Crystal record: PbB2S4 (I422)

This crystal was derived from PbB2Se4 (I422; itself a constructed crystal) by replacing Se by S.

The geometry is from PBEsol (GPAW, 550 eV cutoff) under symmetry constraints. Values from the hybrid HSE06 (VASP), the machine-learned potential MACE-MPA-0 and r2SCAN (VASP) follow a separate relaxation.

Computing times, on virtual CPUs of a shared Intel Xeon server
Method | k-points | One run
PBEsol (GPAW) | 6×6×6 | 57 s on 2 CPUs
r2SCAN (VASP) | 6×6×6 | not given
TASK (VASP) | 6×6×6 | not given
RS-DDH (VASP) | 3×3×3 | not given
HSE06 (VASP) | 3×3×3 | not given
RPA@r2SCAN (VASP) | n/a | not given
MACE-MPA-0 | n/a | under 1 s on 1 CPU
One run is the wall time to compute the 7-atom cell from scratch, at fixed geometry with those k-points, plus any analysis of its bands, orbitals and charges, which differs between methods. One run of RS-DDH (VASP) leaves out the run for its permittivity. Semilocal runs correct the energies, forces and stresses of HSE06 (VASP) for a coarse k-mesh, and a single run's time leaves them out. The RPA's time for a cell covers about twenty starts of its program, on the primitive cell and several k-meshes, which count as one run.

Spin-orbit coupling is left out of the properties listed below, though the crystal holds Pb. The formation energy's elemental references include the S8 molecule. The HSE06 k-mesh is coarse, which can put its gap about 0.05 eV off.

The crystal is tetragonal (I422). Its primitive cell in extended XYZ format, in Å:
7
Lattice="-3.5627 3.5627 2.5708 3.5627 -3.5627 2.5708 3.5627 3.5627 -2.5708" pbc="T T T"
B 0 3.563 0
B 3.563 0 0
S 1.016 4.578 1.285
S 2.547 1.016 1.285
S -1.016 2.547 1.285
S 4.578 -1.016 1.285
Pb 0 0 0

B has 4 S at 1.93 Å; Pb has 8 S at 3.03 Å.

Property | PBEsol | HSE06 | MACE-MPA-0 | r2SCAN
Band gap (eV) | 2.46 | 3.36 | n/a | 2.85
Formation energy (eV/atom) | −0.502 | −0.507 | −0.477 | −0.564
Volume per atom (Å³) | 18.65 | 19.30 | 19.59 | 19.32
Bulk modulus (GPa) | 53 | n/a | 46 | 52
Shear modulus (GPa) | 28 | n/a | 26 | 29
Debye temperature from elasticity (K) | 312 | n/a | 301 | 315
Highest TO phonon at Γ (cm⁻¹) | 779 | n/a | 685 | 780

In PBEsol the gap is nearly direct; the valence edge is mainly S p; the conduction edge is mainly Pb p.

At 0 K, PBEsol finds no imaginary vibration at the zone centre. The RPA's numerical error is about 5 meV per atom in a crystal with a clear gap and 15 in one without, or at times three times that, so it doesn't resolve smaller differences. In RPA@r2SCAN (VASP), at the PBEsol geometry and so with some strain energy, this crystal's formation energy from the elements is −0.662 eV/atom.